Relaxed surfaces of Sc2Mg3Si3 (P63/mcm)

Miller indices refer to the conventional cell with roughly a = 7.8 Å, c = 5.7 Å. A slab's termination, or an adsorbate's site, needn't be the most stable one. Unless it was free, the lattice is the bulk crystal's, which may come from another functional.

A (10-12) slab with H added as an adsorbate (1 H, 24 Mg, 16 Sc and 24 Si atoms), relaxed in r2SCAN with the first 32 atoms held:
65
Lattice="7.6686 0 0 0 14.6598 0 0 0 25.4979" pbc="T T F"
Si 6.274 1.738 6.349
Si 5.229 9.068 6.349
Sc 7.559 3.996 6.844
Sc 3.944 11.325 6.844
Mg 0.975 0.898 6.961
Mg 2.86 8.227 6.961
Si 0.809 6.6 7.182
Si 3.025 13.93 7.182
Mg 5.761 6.789 7.523
Mg 5.742 14.119 7.523
Sc 3.971 1.901 7.697
Sc 7.532 9.231 7.697
Mg 2.842 5.304 8.294
Mg 0.992 12.633 8.294
Si 5.319 4.322 8.376
Si 6.184 11.652 8.376
Si 1.57 2.944 8.772
Si 2.264 10.273 8.772
Mg 6.725 2.175 9.291
Mg 4.778 9.505 9.291
Sc 0.01 5.318 9.637
Sc 3.824 12.648 9.637
Si 4.731 0.648 10.127
Si 6.772 7.978 10.127
Mg 1.988 0.712 10.179
Mg 1.846 8.041 10.179
Sc 3.847 3.285 10.552
Sc 7.656 10.615 10.552
Mg 4.824 6.343 10.658
Mg 6.679 13.673 10.658
Si 2.369 5.652 11.166
Si 1.465 12.981 11.166
Si 6.23 4.294 11.823
Mg 2.86 10.712 11.915
Si 5.267 11.647 11.851
Mg 1.027 3.608 12.375
Sc 3.753 14 12.428
Sc 0.016 6.657 12.457
Mg 5.708 1.874 12.697
Mg 5.844 9.255 12.839
Si 2.995 1.965 12.882
Si 0.92 9.324 12.899
Sc 3.893 4.627 13.346
Sc 0.062 11.954 13.365
Mg 0.941 0.407 13.517
Mg 2.886 7.755 13.726
Si 6.119 14.214 13.851
Si 5.415 7 14.228
Si 1.519 5.543 14.612
Mg 4.682 11.943 14.626
Mg 6.716 4.629 14.708
Si 2.19 13.226 14.983
Sc 0.136 8.058 15.291
Sc 4.092 0.655 15.389
Mg 2.051 2.975 15.393
Mg 1.834 10.576 15.637
Si 4.734 3.325 15.814
Si 6.759 10.681 15.761
Mg 6.841 1.649 15.987
Mg 4.779 9.027 16.047
Sc 3.729 5.939 16.144
Sc 7.213 13.343 16.165
Si 1.593 0.427 16.461
H 5.748 0.098 16.71
Si 2.424 8.207 16.65

A (10-12) slab with H added as an adsorbate (1 H, 24 Mg, 16 Sc and 24 Si atoms), relaxed in r2SCAN with the first 32 atoms held:
65
Lattice="7.6686 0 0 0 14.6598 0 0 0 25.4979" pbc="T T F"
Si 6.274 1.738 6.349
Si 5.229 9.068 6.349
Sc 7.559 3.996 6.844
Sc 3.944 11.325 6.844
Mg 0.975 0.898 6.961
Mg 2.86 8.227 6.961
Si 0.809 6.6 7.182
Si 3.025 13.93 7.182
Mg 5.761 6.789 7.523
Mg 5.742 14.119 7.523
Sc 3.971 1.901 7.697
Sc 7.532 9.231 7.697
Mg 2.842 5.304 8.294
Mg 0.992 12.633 8.294
Si 5.319 4.322 8.376
Si 6.184 11.652 8.376
Si 1.57 2.944 8.772
Si 2.264 10.273 8.772
Mg 6.725 2.175 9.291
Mg 4.778 9.505 9.291
Sc 0.01 5.318 9.637
Sc 3.824 12.648 9.637
Si 4.731 0.648 10.127
Si 6.772 7.978 10.127
Mg 1.988 0.712 10.179
Mg 1.846 8.041 10.179
Sc 3.847 3.285 10.552
Sc 7.656 10.615 10.552
Mg 4.824 6.343 10.658
Mg 6.679 13.673 10.658
Si 2.369 5.652 11.166
Si 1.465 12.981 11.166
Si 6.207 4.29 11.824
Si 5.305 11.621 11.849
Mg 0.995 3.604 12.34
Mg 2.831 10.923 12.319
Sc 0.01 6.646 12.448
Sc 3.828 14.003 12.439
Mg 5.738 9.119 12.586
Mg 5.675 1.912 12.831
Si 2.94 1.97 12.871
Si 0.852 9.306 12.916
Sc 3.847 4.632 13.362
Sc 7.658 11.974 13.364
Mg 0.946 0.455 13.709
Mg 2.884 7.764 13.681
Si 5.411 7.018 14.219
Si 6.102 14.339 14.242
Si 1.483 5.606 14.6
Si 2.358 12.94 14.584
Mg 6.672 4.644 14.706
Mg 4.821 11.979 14.662
Sc 3.677 0.703 15.309
Sc 0.179 7.996 15.318
Mg 1.95 10.463 15.404
Mg 1.932 3.169 15.495
Si 4.64 3.357 15.815
Si 6.89 10.694 15.873
Mg 4.807 9.031 15.989
Mg 6.682 1.723 16.063
Sc 3.71 5.967 16.144
Sc 0.162 13.32 16.128
Si 1.386 0.919 16.667
Si 2.453 8.234 16.672
H 6.966 11.568 17.172

A (10-12) slab with H added as an adsorbate (1 H, 24 Mg, 16 Sc and 24 Si atoms), relaxed in r2SCAN with the first 32 atoms held:
65
Lattice="7.6686 0 0 0 14.6598 0 0 0 25.4979" pbc="T T F"
Si 6.274 1.738 6.349
Si 5.229 9.068 6.349
Sc 7.559 3.996 6.844
Sc 3.944 11.325 6.844
Mg 0.975 0.898 6.961
Mg 2.86 8.227 6.961
Si 0.809 6.6 7.182
Si 3.025 13.93 7.182
Mg 5.761 6.789 7.523
Mg 5.742 14.119 7.523
Sc 3.971 1.901 7.697
Sc 7.532 9.231 7.697
Mg 2.842 5.304 8.294
Mg 0.992 12.633 8.294
Si 5.319 4.322 8.376
Si 6.184 11.652 8.376
Si 1.57 2.944 8.772
Si 2.264 10.273 8.772
Mg 6.725 2.175 9.291
Mg 4.778 9.505 9.291
Sc 0.01 5.318 9.637
Sc 3.824 12.648 9.637
Si 4.731 0.648 10.127
Si 6.772 7.978 10.127
Mg 1.988 0.712 10.179
Mg 1.846 8.041 10.179
Sc 3.847 3.285 10.552
Sc 7.656 10.615 10.552
Mg 4.824 6.343 10.658
Mg 6.679 13.673 10.658
Si 2.369 5.652 11.166
Si 1.465 12.981 11.166
Si 6.199 4.302 11.832
Si 5.302 11.624 11.831
Mg 0.987 3.606 12.316
Mg 2.844 10.96 12.374
Sc 3.892 14.013 12.433
Sc 0.016 6.667 12.451
Mg 5.805 9.204 12.745
Si 2.912 1.968 12.906
Mg 5.651 1.95 12.88
Si 0.898 9.299 12.858
Mg 0.913 0.272 13.263
Sc 3.829 4.653 13.357
Sc 7.629 11.919 13.377
Mg 2.888 7.792 13.719
Si 5.401 7.025 14.233
Si 6.142 14.373 14.253
Si 1.476 5.642 14.628
Si 2.37 12.949 14.568
Mg 6.66 4.674 14.722
Mg 4.858 12.012 14.741
Sc 3.653 0.702 15.302
Sc 0.134 8.092 15.295
Mg 1.899 3.159 15.46
Mg 1.912 10.519 15.506
Si 4.625 3.328 15.789
Si 6.888 10.739 15.905
Mg 6.684 1.723 16.103
Mg 4.832 9.08 16.053
Sc 0.21 13.366 16.13
Sc 3.721 5.966 16.151
Si 2.45 8.227 16.641
Si 1.383 1.017 16.974
H 1.625 1.702 18.294

A (10-12) slab with N added as an adsorbate (24 Mg, 1 N, 16 Sc and 24 Si atoms), relaxed in r2SCAN with the first 32 atoms held:
65
Lattice="7.6686 0 0 0 14.6598 0 0 0 25.4979" pbc="T T F"
Si 6.274 1.738 6.349
Si 5.229 9.068 6.349
Sc 7.559 3.996 6.844
Sc 3.944 11.325 6.844
Mg 0.975 0.898 6.961
Mg 2.86 8.227 6.961
Si 0.809 6.6 7.182
Si 3.025 13.93 7.182
Mg 5.761 6.789 7.523
Mg 5.742 14.119 7.523
Sc 3.971 1.901 7.697
Sc 7.532 9.231 7.697
Mg 2.842 5.304 8.294
Mg 0.992 12.633 8.294
Si 5.319 4.322 8.376
Si 6.184 11.652 8.376
Si 1.57 2.944 8.772
Si 2.264 10.273 8.772
Mg 6.725 2.175 9.291
Mg 4.778 9.505 9.291
Sc 0.01 5.318 9.637
Sc 3.824 12.648 9.637
Si 4.731 0.648 10.127
Si 6.772 7.978 10.127
Mg 1.988 0.712 10.179
Mg 1.846 8.041 10.179
Sc 3.847 3.285 10.552
Sc 7.656 10.615 10.552
Mg 4.824 6.343 10.658
Mg 6.679 13.673 10.658
Si 2.369 5.652 11.166
Si 1.465 12.981 11.166
Si 6.221 4.298 11.822
Si 5.272 11.644 11.847
Mg 2.855 10.727 11.962
Mg 1.021 3.602 12.334
Sc 0.007 6.65 12.458
Sc 3.752 13.978 12.453
Mg 5.732 1.854 12.66
Si 2.989 1.972 12.854
Si 0.908 9.316 12.894
Mg 5.839 9.267 12.874
Sc 3.876 4.609 13.357
Sc 0.036 11.968 13.381
Mg 0.948 0.423 13.505
Mg 2.872 7.737 13.711
Si 6.104 14.22 14.015
Si 5.393 6.986 14.211
Si 1.498 5.544 14.635
Mg 6.695 4.621 14.702
Mg 4.686 11.961 14.705
Si 2.202 13.213 14.937
Sc 4.025 0.729 15.318
Sc 0.113 8.04 15.291
Mg 2.021 2.984 15.399
Mg 1.851 10.541 15.555
Si 6.758 10.618 15.747
N 5.819 14.482 15.815
Si 4.723 3.365 15.869
Mg 4.751 9.009 16.028
Mg 6.822 1.64 16.076
Sc 3.726 5.937 16.153
Sc 7.335 13.237 16.279
Si 1.611 0.43 16.497
Si 2.396 8.188 16.651

A (10-12) slab (24 Mg, 16 Sc and 24 Si atoms), relaxed in r2SCAN with the first 32 atoms held:
64
Lattice="7.6686 0 0 0 14.6598 0 0 0 25.4979" pbc="T T F"
Si 6.274 1.738 6.349
Si 5.229 9.068 6.349
Sc 7.559 3.996 6.844
Sc 3.944 11.325 6.844
Mg 0.975 0.898 6.961
Mg 2.86 8.227 6.961
Si 0.809 6.6 7.182
Si 3.025 13.93 7.182
Mg 5.761 6.789 7.523
Mg 5.742 14.119 7.523
Sc 3.971 1.901 7.697
Sc 7.532 9.231 7.697
Mg 2.842 5.304 8.294
Mg 0.992 12.633 8.294
Si 5.319 4.322 8.376
Si 6.184 11.652 8.376
Si 1.57 2.944 8.772
Si 2.264 10.273 8.772
Mg 6.725 2.175 9.291
Mg 4.778 9.505 9.291
Sc 0.01 5.318 9.637
Sc 3.824 12.648 9.637
Si 4.731 0.648 10.127
Si 6.772 7.978 10.127
Mg 1.988 0.712 10.179
Mg 1.846 8.041 10.179
Sc 3.847 3.285 10.552
Sc 7.656 10.615 10.552
Mg 4.824 6.343 10.658
Mg 6.679 13.673 10.658
Si 2.369 5.652 11.166
Si 1.465 12.981 11.166
Si 6.215 4.293 11.819
Si 5.271 11.646 11.862
Mg 2.854 10.728 11.969
Mg 1.003 3.603 12.363
Sc 0.007 6.656 12.449
Sc 3.771 13.968 12.44
Mg 5.733 1.84 12.644
Si 2.976 1.965 12.839
Mg 5.829 9.235 12.819
Si 0.903 9.325 12.905
Sc 3.881 4.6 13.357
Sc 0.021 11.964 13.352
Mg 0.943 0.382 13.476
Mg 2.885 7.746 13.696
Si 6.098 14.275 14.096
Si 5.406 6.984 14.217
Si 1.509 5.554 14.591
Mg 6.702 4.631 14.706
Mg 4.722 11.959 14.683
Si 2.234 13.221 14.944
Sc 3.938 0.815 15.209
Sc 0.145 8.018 15.293
Mg 1.994 3.036 15.399
Mg 1.879 10.543 15.523
Mg 6.871 1.694 15.802
Si 6.797 10.636 15.769
Si 4.718 3.343 15.891
Mg 4.783 9.012 16.022
Sc 3.715 5.953 16.149
Sc 7.443 13.185 16.173
Si 1.592 0.465 16.459
Si 2.425 8.219 16.646
